Relaxed surfaces of Co2MnAl (Fm-3m)

Miller indices refer to the conventional cell with roughly a = 5.7 Å. A slab's termination, or an adsorbate's site, needn't be the most stable one. Unless it was free, the lattice is the bulk crystal's, which may come from another functional.

A (110) slab with O added as an adsorbate (Al10Co20Mn10O, net moment 46.1 μB), relaxed in RPBE with the first 24 atoms held:
41
Lattice="4.0625 5.7453 0 -4.0625 5.7453 0 0 0 22.4051" pbc="T T F"
Mn 0 0 5.898
Al 0 2.873 5.86
Co -2.031 4.279 5.927
Co 2.031 4.279 5.927
Mn 0 5.745 5.898
Co -2.031 7.211 5.927
Co 2.031 7.211 5.927
Al 0 8.618 5.86
Co 0 1.442 7.927
Mn -2.031 2.873 7.899
Mn 2.031 2.873 7.899
Co 0 4.303 7.927
Al -2.031 5.745 7.924
Al 2.031 5.745 7.924
Co 0 7.188 7.927
Co 0 10.048 7.927
Mn 0 0 9.953
Al 0 2.873 9.953
Co -2.031 4.306 9.953
Co 2.031 4.306 9.953
Mn 0 5.745 9.953
Co -2.031 7.184 9.953
Co 2.031 7.184 9.953
Al 0 8.618 9.953
Co 0.002 1.425 12.008
Mn -2.032 2.875 12.001
Co -0.002 4.308 11.974
Al -2.025 5.745 11.954
Al 2.03 5.745 11.976
Co -0.002 7.183 11.974
Mn -2.032 8.616 12.001
Co 0.002 10.065 12.008
Al -0.012 2.919 14.015
Co -2.067 4.314 14.038
Co 2.064 4.279 13.976
Mn 0.059 5.745 14.02
Co -2.067 7.176 14.038
Co 2.064 7.212 13.976
Al -0.012 8.571 14.015
Mn 4 5.745 14.072
O -2.617 5.745 15.134

A (110) slab with O added as an adsorbate (Al10Co20Mn10O, net moment 45.9 μB), relaxed in RPBE with the first 24 atoms held:
41
Lattice="4.0625 5.7453 0 -4.0625 5.7453 0 0 0 22.4051" pbc="T T F"
Mn 0 0 5.898
Al 0 2.873 5.86
Co -2.031 4.279 5.927
Co 2.031 4.279 5.927
Mn 0 5.745 5.898
Co -2.031 7.211 5.927
Co 2.031 7.211 5.927
Al 0 8.618 5.86
Co 0 1.442 7.927
Mn -2.031 2.873 7.899
Mn 2.031 2.873 7.899
Co 0 4.303 7.927
Al -2.031 5.745 7.924
Al 2.031 5.745 7.924
Co 0 7.188 7.927
Co 0 10.048 7.927
Mn 0 0 9.953
Al 0 2.873 9.953
Co -2.031 4.306 9.953
Co 2.031 4.306 9.953
Mn 0 5.745 9.953
Co -2.031 7.184 9.953
Co 2.031 7.184 9.953
Al 0 8.618 9.953
Co -0.004 1.444 11.987
Mn -2.034 2.882 12.002
Mn 2.028 2.873 12.003
Co -0.006 4.303 11.983
Al -2.034 5.762 11.969
Al 2.031 5.752 11.982
Co 0.01 7.193 11.984
Co 0 10.058 11.972
Co -2.053 4.345 13.942
Co 2.042 4.272 13.949
Mn 0.002 5.757 13.996
Co -2.026 7.206 13.987
Co 2.048 7.202 14
Al 0.02 8.624 14.017
Mn -0.014 11.459 14.038
Al -0.006 2.954 14.113
O -0.416 1.452 15.12

A (110) slab with O added as an adsorbate (Al10Co20Mn10O, net moment 46.7 μB), relaxed in RPBE with the first 24 atoms held:
41
Lattice="4.0625 5.7453 0 -4.0625 5.7453 0 0 0 22.4051" pbc="T T F"
Mn 0 0 5.898
Al 0 2.873 5.86
Co -2.031 4.279 5.927
Co 2.031 4.279 5.927
Mn 0 5.745 5.898
Co -2.031 7.211 5.927
Co 2.031 7.211 5.927
Al 0 8.618 5.86
Co 0 1.442 7.927
Mn -2.031 2.873 7.899
Mn 2.031 2.873 7.899
Co 0 4.303 7.927
Al -2.031 5.745 7.924
Al 2.031 5.745 7.924
Co 0 7.188 7.927
Co 0 10.048 7.927
Mn 0 0 9.953
Al 0 2.873 9.953
Co -2.031 4.306 9.953
Co 2.031 4.306 9.953
Mn 0 5.745 9.953
Co -2.031 7.184 9.953
Co 2.031 7.184 9.953
Al 0 8.618 9.953
Al -2.031 5.745 11.945
Co 0.009 1.431 11.985
Mn 2.031 2.892 11.998
Co -0.009 4.315 11.985
Al 2.031 5.745 11.996
Co -0.009 7.176 11.985
Mn 2.031 8.599 11.998
Co 0.009 10.06 11.985
Al 0 2.873 14.007
Co -2.031 4.251 14.01
Co 2.031 4.291 13.983
Co -2.031 7.24 14.01
Co 2.031 7.2 13.983
Al 0 8.618 14.007
Mn -4.051 5.745 14.11
Mn -0.012 5.745 14.11
O -2.031 5.746 15.099
